Relaxed structures from a DFT study of interstitial H in amorphous Ga-Zn oxide (Ga:Zn = 5:1)

They can include metastable forms and reference structures, such as a clean host or a free molecule. Learned potentials proposed many of the starting structures, and made any amorphous part.

A periodic cell (Ga60HO102Zn12, charge +1), relaxed in r2SCAN:
175
Lattice="12.8936 0 0 0 12.8936 0 0 0 12.8936" pbc="T T T"
Ga 7.494 1.185 0.136
O 0.475 4.866 0.149
O 3.516 5.592 0.149
O 9.327 1.062 0.211
O 11.901 2.361 0.214
O 3.794 11.76 0.191
O 2.12 2.822 0.3
O 0.271 7.484 0.433
Zn 7.225 7.631 0.404
O 1.077 0.038 0.465
Ga 5.3 5.158 0.458
Ga 12.312 9.346 0.594
O 3.447 8.81 0.66
Zn 10.124 12.26 0.802
Ga 2.208 4.562 0.875
O 11.586 11.066 0.95
O 10.741 8.358 1.181
O 7.94 9.381 1.158
O 11.061 5.773 1.326
O 8.479 4.065 1.401
O 5.934 6.674 1.366
Ga 5.012 12.437 1.372
Zn 2.251 1.26 1.538
O 5.423 3.772 1.555
O 0.87 10.098 1.567
Ga 12.827 6.274 1.812
Ga 0.193 11.877 1.792
O 7.17 1.415 1.956
Ga 12.048 2.136 2.023
Ga 2.488 9.403 2.07
Ga 7.016 3.237 2.166
O 11.542 0.375 2.282
Ga 9.922 4.71 2.329
O 3.929 0.669 2.373
O 1.495 5.335 2.409
O 6.205 11.654 2.532
O 9.049 11.986 2.485
Ga 8.47 10.241 2.709
O 0.857 2.168 2.774
Ga 10.502 7.648 2.922
O 11.11 3.424 2.952
Ga 5.745 6.721 3.144
Ga 7.604 0.114 3.229
O 2.043 8.048 3.236
O 3.486 10.501 3.152
O 12.268 7.272 3.39
Zn 5.319 10.169 3.445
O 9.523 6.132 3.493
O 1.088 12.343 3.474
Ga 2.506 6.321 3.574
O 9.627 9.099 3.626
Ga 10.61 0.064 3.843
O 4.212 5.841 3.787
O 5.938 8.406 3.833
O 7.202 3.434 3.989
Ga 4.461 0.523 4.109
O 9.099 1.085 4.189
H 6.947 4.428 4.184
Ga 0.78 1.063 4.278
O 6.613 5.774 4.461
O 7.823 10.706 4.468
O 6.33 0.526 4.578
Ga 0.629 8.073 4.581
Zn 2.278 11.004 4.596
O 4.42 2.277 4.724
Zn 11.847 3.277 4.732
O 0.569 9.929 4.716
O 11.918 1.243 4.953
Zn 8.468 6.086 5.107
O 1.528 6.463 5.098
O 10.785 11.639 5.065
Ga 6.23 2.407 5.24
O 3.615 12.36 5.34
Ga 9.161 9.488 5.434
Ga 4.857 5.401 5.532
O 1.72 1.855 5.728
Ga 9.282 2.17 5.674
Ga 6.332 8.226 5.651
Ga 12.042 10.476 5.708
O 10.222 3.723 5.806
O 8.133 7.944 5.884
O 12.772 4.245 6.117
O 3.117 4.559 6.143
O 10.859 9.089 6.138
O 5.848 10.008 6.096
Ga 7.139 11.419 6.062
Ga 3.423 2.756 6.2
O 7.623 2.42 6.44
O 5.587 3.912 6.358
Ga 1.412 5.247 6.429
O 5.123 7.015 6.446
O 2.955 9.832 6.51
O 0.355 8.092 6.595
Zn 11.268 0.096 6.766
O 8.161 5.327 6.904
O 8.638 10.618 6.879
O 9.682 1.064 7.122
Ga 11.223 4.626 7.086
Ga 3.694 12.749 7.145
O 10.647 6.401 7.166
O 12.364 11.42 7.273
O 6.823 12.758 7.284
Ga 11.613 7.97 7.415
Ga 1.837 8.746 7.436
Ga 4.542 9.919 7.417
Ga 1.138 1.501 7.451
O 4.012 1.626 7.545
Ga 6.918 4.186 7.653
O 1.939 12.73 7.768
Ga 8.044 1.222 7.953
Ga 8.925 6.575 7.976
O 12.34 1.249 8.076
O 2.83 7.368 8.083
O 0.993 5.484 8.181
O 4.614 11.574 8.208
Ga 4.702 6.947 8.343
Ga 0.777 11.545 8.548
O 1.818 2.8 8.56
O 5.299 8.69 8.601
Ga 8.618 9.979 8.565
O 6.032 5.526 8.714
O 8.689 8.184 8.809
O 7.34 2.799 8.866
O 11.521 4.216 8.893
O 1.354 9.837 8.906
Ga 6.306 12.152 9.028
O 11.826 8.327 9.146
Ga 0.511 3.945 9.271
O 7.089 10.523 9.407
Zn 3.415 1.946 9.529
Ga 2.098 6.3 9.479
O 8.086 0.207 9.559
O 10.031 10.741 9.593
O 9.016 5.745 9.656
Ga 12.29 1.009 9.89
O 3.882 6.096 9.94
O 5.526 0.637 9.999
O 0.407 12.379 10.213
Ga 6.379 2.246 10.347
O 4.765 3.173 10.278
Ga 5.224 4.927 10.292
Ga 10.529 4.959 10.296
Ga 5.804 9.373 10.329
Ga 10.993 9.312 10.378
Ga 9.411 12.281 10.495
O 0.034 2.583 10.626
O 1.188 5.028 10.632
O 10.676 0.771 10.726
Zn 8.421 7.318 10.679
Ga 1.101 9.302 10.668
O 1.574 7.526 10.895
O 3.014 0.57 10.976
O 5.075 10.966 10.994
O 4.354 8.562 11.178
O 11.396 6.26 11.365
O 9.87 3.75 11.497
O 7.154 8.68 11.51
O 2.122 10.566 11.499
Ga 4.652 12.695 11.477
O 9.796 8.616 11.594
O 12.401 9.561 11.559
Ga 1.694 12.366 11.705
O 6.248 5.272 11.781
Ga 0.325 6.316 11.787
O 7.301 2.596 11.88
Ga 10.365 2.108 12.05
O 8.931 11.52 12.109
Zn 3.398 7.32 12.208
Ga 3.807 10.07 12.196
Ga 0.504 3.111 12.306
Zn 8.134 4.457 12.298
Ga 8.489 9.788 12.316
O 8.644 6.432 12.58
O 5.954 0.233 12.785
Ga 10.395 6.987 12.824

A periodic cell (Ga60HO102Zn12, charge +1), relaxed in HSE06:
175
Lattice="12.8936 0 0 0 12.8936 0 0 0 12.8936" pbc="T T T"
Ga 7.495 1.196 0.126
O 0.476 4.867 0.137
O 9.322 1.058 0.186
O 11.901 2.357 0.214
O 3.516 5.594 0.156
O 3.821 11.752 0.187
O 2.111 2.833 0.297
O 0.266 7.485 0.426
Zn 7.229 7.637 0.41
O 1.093 0.025 0.461
Ga 5.298 5.167 0.461
Ga 12.302 9.356 0.591
O 3.419 8.816 0.661
Zn 10.112 12.263 0.814
Ga 2.2 4.57 0.866
O 11.588 11.078 0.939
O 10.749 8.354 1.183
O 7.95 9.386 1.168
O 11.069 5.782 1.33
O 8.484 4.074 1.403
O 5.935 6.677 1.373
Ga 5.021 12.45 1.367
Zn 2.25 1.27 1.529
O 5.436 3.781 1.55
O 0.851 10.095 1.575
Ga 12.826 6.296 1.815
Ga 0.191 11.881 1.782
O 7.187 1.429 1.943
Ga 12.041 2.138 2.023
Ga 2.463 9.394 2.07
Ga 7.023 3.246 2.161
O 11.533 0.382 2.285
Ga 9.927 4.719 2.325
O 3.93 0.669 2.366
O 1.49 5.348 2.396
O 6.196 11.662 2.537
O 9.032 11.988 2.492
Ga 8.47 10.247 2.722
O 0.85 2.168 2.768
O 11.109 3.431 2.942
Ga 10.503 7.65 2.924
Ga 5.726 6.729 3.146
O 3.466 10.484 3.145
Ga 7.606 0.134 3.225
O 2.029 8.042 3.238
O 12.267 7.283 3.391
Zn 5.301 10.168 3.417
O 9.529 6.134 3.492
O 1.068 12.351 3.469
Ga 2.492 6.319 3.576
O 9.628 9.1 3.625
O 4.198 5.855 3.796
O 5.91 8.41 3.839
Ga 10.625 0.092 3.86
O 7.191 3.454 3.982
Ga 4.467 0.539 4.099
O 9.105 1.094 4.191
H 6.934 4.437 4.175
Ga 0.773 1.072 4.269
O 6.325 0.569 4.545
O 6.598 5.784 4.456
O 7.827 10.691 4.484
Ga 0.627 8.077 4.588
Zn 2.268 11.025 4.574
O 4.413 2.286 4.722
Zn 11.835 3.292 4.728
O 0.572 9.929 4.738
O 11.919 1.264 4.94
Zn 8.452 6.084 5.105
O 1.518 6.461 5.097
O 10.81 11.666 5.074
Ga 6.227 2.421 5.228
O 3.617 12.371 5.323
Ga 9.161 9.456 5.434
Ga 4.849 5.401 5.533
Ga 6.32 8.215 5.648
O 1.708 1.849 5.729
Ga 9.276 2.176 5.678
Ga 12.039 10.479 5.714
O 10.223 3.72 5.818
O 8.12 7.936 5.866
O 12.765 4.264 6.11
O 3.111 4.55 6.134
O 10.868 9.079 6.121
O 5.866 9.984 6.133
Ga 7.165 11.37 6.091
Ga 3.408 2.748 6.187
O 7.616 2.414 6.431
O 5.589 3.917 6.35
Ga 1.413 5.243 6.424
O 5.121 7.007 6.455
O 2.967 9.833 6.544
O 0.362 8.091 6.603
Zn 11.259 0.087 6.778
O 8.159 5.327 6.914
O 8.662 10.579 6.89
O 9.683 1.076 7.121
Ga 11.227 4.628 7.087
Ga 3.687 12.739 7.128
O 10.648 6.399 7.176
O 12.354 11.406 7.288
O 6.85 12.737 7.271
Ga 11.616 7.968 7.408
Ga 1.84 8.748 7.448
Ga 4.551 9.915 7.44
Ga 1.145 1.486 7.455
O 3.983 1.618 7.532
Ga 6.911 4.186 7.649
O 1.935 12.711 7.753
Ga 8.047 1.218 7.945
Ga 8.933 6.557 7.992
O 12.351 1.228 8.08
O 2.829 7.371 8.096
O 1.019 5.466 8.179
O 4.629 11.585 8.189
Ga 4.7 6.944 8.35
Ga 0.772 11.541 8.55
O 1.804 2.781 8.573
O 5.283 8.684 8.628
Ga 8.619 9.96 8.581
O 6.022 5.515 8.715
O 8.663 8.165 8.809
O 7.336 2.79 8.851
O 11.531 4.223 8.891
O 1.334 9.832 8.914
Ga 6.316 12.152 9.017
O 11.794 8.325 9.138
Ga 0.515 3.944 9.272
O 7.083 10.519 9.393
O 8.099 0.198 9.545
Zn 3.416 1.948 9.529
Ga 2.1 6.297 9.482
O 10.022 10.731 9.604
O 9.029 5.74 9.667
Ga 12.3 1.009 9.893
O 3.881 6.089 9.937
O 5.548 0.629 10.001
O 0.425 12.388 10.211
Ga 6.383 2.245 10.334
O 4.775 3.171 10.267
Ga 5.222 4.924 10.294
Ga 10.538 4.951 10.299
Ga 5.813 9.373 10.342
Ga 10.997 9.312 10.382
Ga 9.413 12.279 10.496
O 0.029 2.586 10.63
O 1.177 5.039 10.625
O 10.686 0.763 10.722
Zn 8.434 7.322 10.687
Ga 1.109 9.303 10.677
O 1.575 7.526 10.898
O 3.032 0.564 10.981
O 5.067 10.962 10.98
O 4.392 8.556 11.222
O 11.395 6.254 11.37
O 9.879 3.739 11.492
O 7.171 8.694 11.517
O 2.132 10.565 11.498
Ga 4.668 12.687 11.472
O 9.807 8.618 11.602
O 12.407 9.562 11.556
Ga 1.711 12.364 11.701
O 6.239 5.264 11.784
Ga 0.319 6.317 11.785
O 7.301 2.595 11.865
Ga 10.373 2.1 12.042
O 8.942 11.512 12.105
Zn 3.381 7.329 12.22
Ga 3.813 10.068 12.201
Ga 0.496 3.115 12.308
Zn 8.141 4.455 12.296
Ga 8.503 9.787 12.328
O 8.65 6.439 12.583
O 5.963 0.235 12.782
Ga 10.4 6.986 12.827

A periodic cell (Ga60HO102Zn12, charge -1), relaxed in r2SCAN:
175
Lattice="12.8936 0 0 0 12.8936 0 0 0 12.8936" pbc="T T T"
Ga 10.487 7.029 0.016
O 2.076 2.852 0.135
O 3.653 11.793 0.066
O 9.368 1.112 0.166
Ga 7.504 1.164 0.203
O 11.909 2.638 0.229
O 12.691 7.578 0.345
O 0.758 5.154 0.429
Zn 7.318 7.59 0.448
O 1.039 12.878 0.449
Ga 5.454 5.064 0.472
Ga 12.132 9.402 0.623
O 3.491 8.864 0.694
Zn 10.1 12.325 0.826
Ga 2.47 4.472 0.936
O 11.54 11.117 1
O 7.799 9.398 1.177
O 8.578 4.014 1.301
O 5.89 6.697 1.328
O 10.5 8.445 1.338
Ga 4.756 12.578 1.3
Zn 2.108 1.375 1.44
O 11.107 5.84 1.409
O 0.764 9.993 1.623
O 5.608 3.771 1.653
Ga 0.197 11.847 1.812
Ga 0.012 6.38 1.923
O 7.252 1.402 2.013
Ga 12.015 2.182 2.015
Ga 2.262 9.02 2.03
O 8.786 11.927 2.193
O 11.533 0.414 2.282
O 3.766 0.89 2.277
Ga 7.208 3.244 2.282
Ga 9.957 4.704 2.271
O 1.769 7.235 2.271
H 2.931 4.401 2.409
O 0.806 2.134 2.795
Ga 8.371 10.238 2.762
O 5.428 11.828 2.807
O 11.048 3.396 2.999
Ga 10.334 7.623 3.01
Ga 5.607 6.832 3.109
O 0.632 5.099 3.198
Ga 7.752 0.126 3.37
O 3.147 9.731 3.444
Ga 2.264 5.962 3.533
O 9.437 6.032 3.491
Zn 5.005 10.103 3.453
O 1.07 12.267 3.505
O 12.104 7.486 3.569
O 6.011 8.522 3.748
O 4.093 5.968 3.8
O 9.267 8.968 3.792
Ga 4.598 0.497 3.937
Ga 10.82 0.06 3.961
O 7.536 3.544 4.052
O 9.257 1.021 4.207
Ga 0.813 1.042 4.298
Zn 12.241 4.172 4.32
O 7.63 11.218 4.253
O 6.398 0.752 4.514
O 4.452 2.312 4.625
O 6.495 6.148 4.593
Zn 2.247 10.951 4.608
O 10.782 11.284 4.635
Zn 8.263 5.285 4.896
Ga 0.353 7.984 4.913
O 12.026 0.967 5.097
Ga 6.301 2.569 5.102
O 1.776 6.799 5.127
O 0.635 9.805 5.061
O 3.659 12.343 5.195
Ga 4.785 5.485 5.514
Ga 6.429 7.972 5.545
Ga 9.357 2.3 5.56
O 10.332 3.839 5.643
Ga 9.292 9.218 5.62
O 1.73 1.921 5.711
Ga 12.004 10.566 5.731
Ga 7.174 11.335 6.003
Ga 3.465 2.803 6.08
O 3.06 4.626 6.085
O 12.822 4.652 6.082
O 6.007 9.85 6.102
O 8.174 7.846 6.197
O 11.01 9.029 6.248
O 5.558 3.96 6.298
O 7.677 2.472 6.388
Ga 1.485 5.572 6.542
O 5.05 7.05 6.511
O 3.043 9.811 6.562
O 8.729 10.578 6.768
Zn 11.398 0.331 6.897
O 8.162 5.229 6.867
O 0.374 7.782 6.853
Ga 11.216 4.681 7.016
Ga 3.73 12.715 7.003
O 9.763 1.215 7.065
O 10.632 6.441 7.232
O 6.935 12.725 7.187
O 12.267 11.512 7.295
Ga 1.888 8.737 7.431
Ga 4.674 9.848 7.379
Ga 1.296 1.514 7.469
O 3.935 1.612 7.462
Ga 6.89 4.162 7.634
Ga 11.611 7.935 7.649
O 1.956 12.661 7.626
Ga 8.095 1.26 7.842
Ga 8.82 6.685 7.78
O 2.814 7.327 8.128
O 4.701 11.571 8.076
O 12.49 1.341 8.151
O 1.106 5.405 8.342
Ga 4.694 6.914 8.377
Ga 8.65 10.024 8.523
Ga 0.784 11.559 8.505
O 1.856 2.777 8.672
O 6.02 5.491 8.721
O 5.307 8.65 8.667
O 7.321 2.768 8.822
O 11.519 4.238 8.817
O 8.945 8.266 8.816
O 1.318 9.841 8.847
Ga 6.367 12.168 8.908
Ga 0.467 3.877 9.301
O 11.925 8.425 9.328
O 7.093 10.526 9.332
O 8.135 0.231 9.459
Zn 3.455 1.932 9.524
O 8.976 5.816 9.542
Ga 2.118 6.298 9.597
O 10.036 10.821 9.557
Ga 12.362 0.981 9.948
O 5.582 0.585 9.957
O 3.885 6.027 9.96
Ga 10.472 4.991 10.19
O 0.484 12.361 10.187
Ga 6.436 2.193 10.329
O 4.817 3.124 10.281
Ga 5.251 4.884 10.323
Ga 5.842 9.342 10.349
Ga 10.94 9.437 10.441
Ga 9.405 12.336 10.493
Ga 0.944 9.274 10.602
O 10.722 0.756 10.741
O 12.814 2.59 10.668
Zn 8.538 7.341 10.67
O 1.021 4.865 10.838
O 3.054 0.513 10.902
O 1.431 7.494 10.875
O 5.075 10.904 11.013
O 4.404 8.488 11.226
O 9.814 3.713 11.331
O 11.357 6.164 11.381
O 2.09 10.471 11.426
Ga 4.696 12.659 11.414
O 7.214 8.668 11.474
O 12.351 9.769 11.587
O 9.828 8.679 11.683
Ga 1.785 12.296 11.738
O 6.353 5.219 11.764
O 7.295 2.524 11.886
Ga 0.271 6.352 11.86
Ga 10.437 2.163 12.023
Ga 3.756 10.028 12.144
O 8.89 11.54 12.07
Ga 0.521 3.426 12.228
Zn 8.193 4.432 12.248
Ga 8.456 9.816 12.377
Zn 3.762 7.276 12.488
O 8.72 6.447 12.591
O 5.921 0.205 12.818
O 3.706 5.438 12.847

A periodic cell (Ga60HO102Zn12, charge -1), relaxed in HSE06:
175
Lattice="12.8936 0 0 0 12.8936 0 0 0 12.8936" pbc="T T T"
Ga 10.487 7.033 0.018
O 9.363 1.106 0.137
O 2.068 2.867 0.134
O 3.668 11.796 0.06
Ga 7.505 1.174 0.196
O 11.909 2.635 0.224
O 12.692 7.582 0.342
O 0.753 5.161 0.421
O 1.059 12.876 0.445
Ga 5.454 5.063 0.477
Zn 7.315 7.6 0.455
Ga 12.13 9.408 0.619
O 3.493 8.886 0.707
Zn 10.095 12.326 0.825
Ga 2.463 4.485 0.929
O 11.551 11.129 0.983
O 7.819 9.406 1.187
O 8.581 4.024 1.308
O 5.888 6.698 1.337
O 10.514 8.448 1.339
Ga 4.758 12.586 1.297
Zn 2.112 1.389 1.44
O 11.106 5.858 1.417
O 5.623 3.77 1.649
O 0.759 9.997 1.614
Ga 0.201 11.853 1.795
Ga 0.014 6.388 1.917
O 7.278 1.408 2.005
Ga 12.01 2.187 2.011
Ga 2.25 9.027 2.027
O 8.803 11.931 2.212
O 11.53 0.423 2.279
O 3.772 0.895 2.273
Ga 7.215 3.244 2.283
Ga 9.959 4.716 2.273
O 1.769 7.243 2.268
H 2.935 4.41 2.402
O 0.798 2.135 2.792
Ga 8.384 10.246 2.774
O 5.404 11.821 2.803
O 11.056 3.413 2.987
Ga 10.346 7.627 3.011
Ga 5.592 6.83 3.116
O 0.64 5.11 3.187
Ga 7.766 0.137 3.374
O 3.125 9.727 3.446
Zn 4.981 10.092 3.433
Ga 2.259 5.978 3.534
O 9.443 6.04 3.492
O 1.061 12.279 3.489
O 12.109 7.488 3.578
O 4.083 5.965 3.807
O 5.981 8.514 3.762
O 9.278 8.971 3.795
Ga 4.598 0.491 3.931
Ga 10.822 0.062 3.954
O 7.525 3.551 4.049
O 9.265 1.027 4.211
Ga 0.805 1.046 4.291
Zn 12.25 4.185 4.311
O 7.619 11.221 4.25
O 6.397 0.761 4.488
O 4.455 2.301 4.632
O 6.478 6.149 4.594
Zn 2.226 10.965 4.585
O 10.789 11.297 4.639
Zn 8.248 5.295 4.893
Ga 0.355 7.992 4.922
O 12.026 0.965 5.088
Ga 6.302 2.567 5.097
O 1.764 6.792 5.133
O 0.622 9.81 5.064
O 3.649 12.349 5.189
Ga 4.781 5.478 5.518
Ga 9.361 2.297 5.57
Ga 6.414 7.966 5.552
Ga 9.289 9.181 5.626
O 1.719 1.913 5.711
O 10.341 3.826 5.654
Ga 11.991 10.563 5.737
Ga 7.185 11.31 6.004
Ga 3.451 2.79 6.065
O 3.06 4.612 6.081
O 12.819 4.66 6.079
O 6.016 9.833 6.124
O 8.164 7.822 6.185
O 11.008 9.02 6.247
O 5.563 3.958 6.294
O 7.676 2.457 6.378
Ga 1.489 5.555 6.537
O 5.048 7.035 6.522
O 3.047 9.808 6.594
O 8.727 10.543 6.767
Zn 11.408 0.342 6.89
O 8.16 5.22 6.872
O 0.378 7.798 6.855
Ga 11.218 4.681 7.014
Ga 3.716 12.704 6.996
O 9.765 1.216 7.068
O 10.629 6.437 7.234
O 6.955 12.707 7.179
O 12.26 11.51 7.297
Ga 4.68 9.848 7.393
Ga 1.311 1.506 7.475
O 3.894 1.604 7.454
Ga 1.889 8.739 7.453
Ga 6.884 4.16 7.634
Ga 11.614 7.927 7.641
O 1.949 12.648 7.625
Ga 8.098 1.252 7.835
Ga 8.82 6.669 7.788
O 2.816 7.336 8.146
O 4.712 11.58 8.059
O 12.504 1.327 8.153
O 1.13 5.395 8.338
Ga 4.694 6.914 8.385
Ga 8.64 10.012 8.527
Ga 0.77 11.561 8.507
O 1.844 2.767 8.686
O 6.017 5.484 8.725
O 5.297 8.649 8.684
O 7.317 2.757 8.807
O 11.53 4.25 8.816
O 8.895 8.251 8.814
O 1.289 9.841 8.857
Ga 6.374 12.169 8.898
Ga 0.469 3.881 9.303
O 11.89 8.409 9.32
O 7.086 10.526 9.326
O 8.145 0.224 9.449
Zn 3.451 1.944 9.535
O 8.988 5.814 9.547
Ga 2.121 6.3 9.599
O 10.023 10.805 9.56
Ga 12.369 0.986 9.948
O 5.602 0.577 9.962
O 3.886 6.02 9.957
Ga 10.477 4.987 10.192
O 0.496 12.372 10.188
Ga 6.441 2.192 10.318
O 4.828 3.125 10.272
Ga 5.252 4.884 10.326
Ga 5.846 9.345 10.358
Ga 10.941 9.433 10.44
Ga 9.409 12.332 10.488
Ga 0.953 9.278 10.614
O 10.729 0.749 10.734
O 12.807 2.596 10.669
Zn 8.543 7.342 10.675
O 1.011 4.869 10.837
O 3.071 0.513 10.907
O 1.413 7.492 10.862
O 5.072 10.903 11.009
O 9.82 3.708 11.327
O 4.425 8.491 11.255
O 11.352 6.158 11.39
O 2.097 10.475 11.428
Ga 4.71 12.656 11.414
O 7.221 8.681 11.484
O 12.352 9.762 11.58
O 9.833 8.68 11.686
Ga 1.8 12.301 11.734
O 6.347 5.212 11.77
O 7.294 2.523 11.874
Ga 0.262 6.357 11.856
Ga 10.442 2.157 12.012
Ga 3.761 10.035 12.146
O 8.903 11.531 12.062
Ga 0.515 3.432 12.226
Zn 8.199 4.43 12.25
Ga 8.465 9.815 12.382
Zn 3.789 7.293 12.532
O 8.72 6.457 12.596
O 5.927 0.208 12.82
O 3.711 5.45 12.859

A periodic cell (Ga60O102Zn12), relaxed in r2SCAN:
174
Lattice="12.8936 0 0 0 12.8936 0 0 0 12.8936" pbc="T T T"
O 3.622 11.798 0.048
O 9.34 1.095 0.12
Ga 7.48 1.156 0.203
O 11.88 2.623 0.23
O 12.724 7.728 0.175
O 1.956 2.948 0.334
Zn 7.262 7.557 0.318
O 3.61 5.473 0.442
O 1.046 0.031 0.463
O 0.612 5.298 0.465
Ga 12.097 9.509 0.502
Ga 5.404 4.984 0.589
O 3.584 8.995 0.849
Zn 10.033 12.309 0.788
O 11.543 11.211 0.916
O 7.776 9.343 1.128
Ga 2.193 4.566 1.162
O 8.761 3.961 1.341
O 5.837 6.75 1.273
O 10.523 8.511 1.257
Ga 4.732 12.566 1.291
O 11.097 6.005 1.395
Zn 2.102 1.371 1.504
O 0.72 10.051 1.592
Ga 12.884 6.685 1.736
Ga 0.172 11.897 1.807
O 5.763 3.869 1.886
O 7.279 1.396 2.013
Ga 11.995 2.167 2.018
Ga 2.234 9.166 2.05
O 8.733 11.884 2.147
O 1.724 7.35 2.247
O 11.535 0.419 2.328
O 3.781 0.91 2.272
Ga 7.383 3.224 2.335
Ga 10.107 4.744 2.318
Ga 8.319 10.191 2.722
O 5.373 11.794 2.8
O 0.765 2.161 2.934
O 1.68 4.731 2.94
Ga 10.341 7.615 2.912
O 11.389 3.6 2.988
Ga 5.812 6.848 3.086
Ga 7.764 0.093 3.357
Zn 4.999 10.042 3.405
O 9.451 6.054 3.465
Ga 2.493 6.266 3.528
O 12.159 7.391 3.477
O 3.143 9.654 3.535
O 1.121 12.254 3.481
O 6.139 8.551 3.737
O 9.308 8.967 3.72
O 4.253 6.06 3.759
Ga 4.604 0.475 3.935
Ga 10.823 0.034 4.009
Zn 0.171 3.947 4.031
O 7.669 3.447 4.125
O 9.267 1.004 4.19
O 7.629 11.187 4.237
Ga 0.833 0.953 4.368
O 6.408 0.719 4.497
O 4.464 2.286 4.634
O 6.62 6.129 4.579
O 10.772 11.236 4.628
Zn 2.299 10.915 4.699
Zn 8.408 5.219 4.935
Ga 0.297 7.999 4.901
O 0.633 9.806 5.037
Ga 6.306 2.535 5.101
O 1.73 6.814 5.068
O 12.056 0.861 5.16
O 3.655 12.351 5.205
Ga 9.276 2.298 5.55
Ga 4.892 5.491 5.481
Ga 6.513 7.973 5.549
Ga 9.348 9.252 5.546
O 10.16 3.877 5.643
O 1.727 1.956 5.714
Ga 12.018 10.575 5.739
O 0.017 4.644 5.851
Ga 7.188 11.317 5.993
Ga 3.498 2.837 6.084
O 3.112 4.669 6.06
O 11.071 8.973 6.15
O 8.259 7.867 6.162
O 6.044 9.817 6.15
O 5.563 3.946 6.284
O 7.617 2.433 6.443
Ga 1.529 5.581 6.523
O 5.133 7.042 6.498
O 3.055 9.794 6.541
O 8.767 10.577 6.733
Ga 11.295 4.643 6.835
O 0.392 7.748 6.827
O 8.075 5.267 6.872
Zn 11.36 0.301 6.956
O 9.731 1.194 7.044
Ga 3.745 12.732 7.01
O 10.674 6.392 7.157
O 6.93 12.691 7.189
O 12.258 11.476 7.324
Ga 1.902 8.713 7.403
Ga 4.679 9.842 7.387
Ga 1.296 1.51 7.466
O 3.932 1.628 7.469
Ga 11.613 7.899 7.6
O 1.952 12.652 7.582
Ga 6.887 4.134 7.654
Ga 8.866 6.67 7.723
Ga 8.083 1.237 7.867
O 2.81 7.223 7.983
O 4.681 11.566 8.083
O 12.496 1.309 8.16
O 1.075 5.358 8.314
Ga 4.698 6.86 8.346
Ga 8.615 10 8.475
Ga 0.811 11.543 8.493
O 1.847 2.763 8.682
O 11.532 4.209 8.708
O 5.178 8.623 8.717
O 5.984 5.45 8.752
O 8.989 8.252 8.771
O 1.373 9.826 8.826
O 7.321 2.759 8.865
Ga 6.36 12.14 8.908
Ga 0.435 3.837 9.293
O 11.928 8.435 9.261
O 7.048 10.468 9.293
O 8.116 0.202 9.467
Zn 3.443 1.918 9.526
O 8.981 5.793 9.48
Ga 2.106 6.304 9.514
O 9.992 10.809 9.508
O 5.586 0.565 9.969
Ga 12.374 0.924 9.953
O 3.837 6.011 9.955
Ga 10.466 4.94 10.101
O 0.524 12.329 10.184
O 4.783 3.103 10.318
Ga 6.413 2.192 10.355
Ga 5.198 4.87 10.351
Ga 5.795 9.288 10.368
Ga 10.904 9.425 10.352
Ga 9.401 12.309 10.476
Zn 8.533 7.313 10.585
Ga 0.911 9.273 10.564
O 10.724 0.715 10.728
O 12.801 2.538 10.671
O 1.345 7.472 10.737
O 3.048 0.509 10.911
O 0.948 4.802 10.88
O 5.021 10.857 10.998
O 9.809 3.687 11.279
O 11.307 6.154 11.325
O 4.45 8.4 11.399
O 7.227 8.631 11.414
Ga 4.687 12.631 11.402
O 12.3 9.853 11.48
O 2.056 10.416 11.478
O 9.82 8.646 11.623
Ga 0.216 6.362 11.761
Ga 1.803 12.273 11.765
O 7.252 2.557 11.93
O 6.223 5.183 11.854
Ga 10.426 2.14 11.987
O 8.881 11.502 12.045
Ga 0.479 3.409 12.214
Ga 3.739 9.996 12.166
Zn 8.212 4.405 12.286
Ga 8.45 9.784 12.347
O 8.683 6.404 12.533
O 5.911 0.18 12.815
Ga 10.423 7.076 12.814
Zn 3.987 7.309 12.872
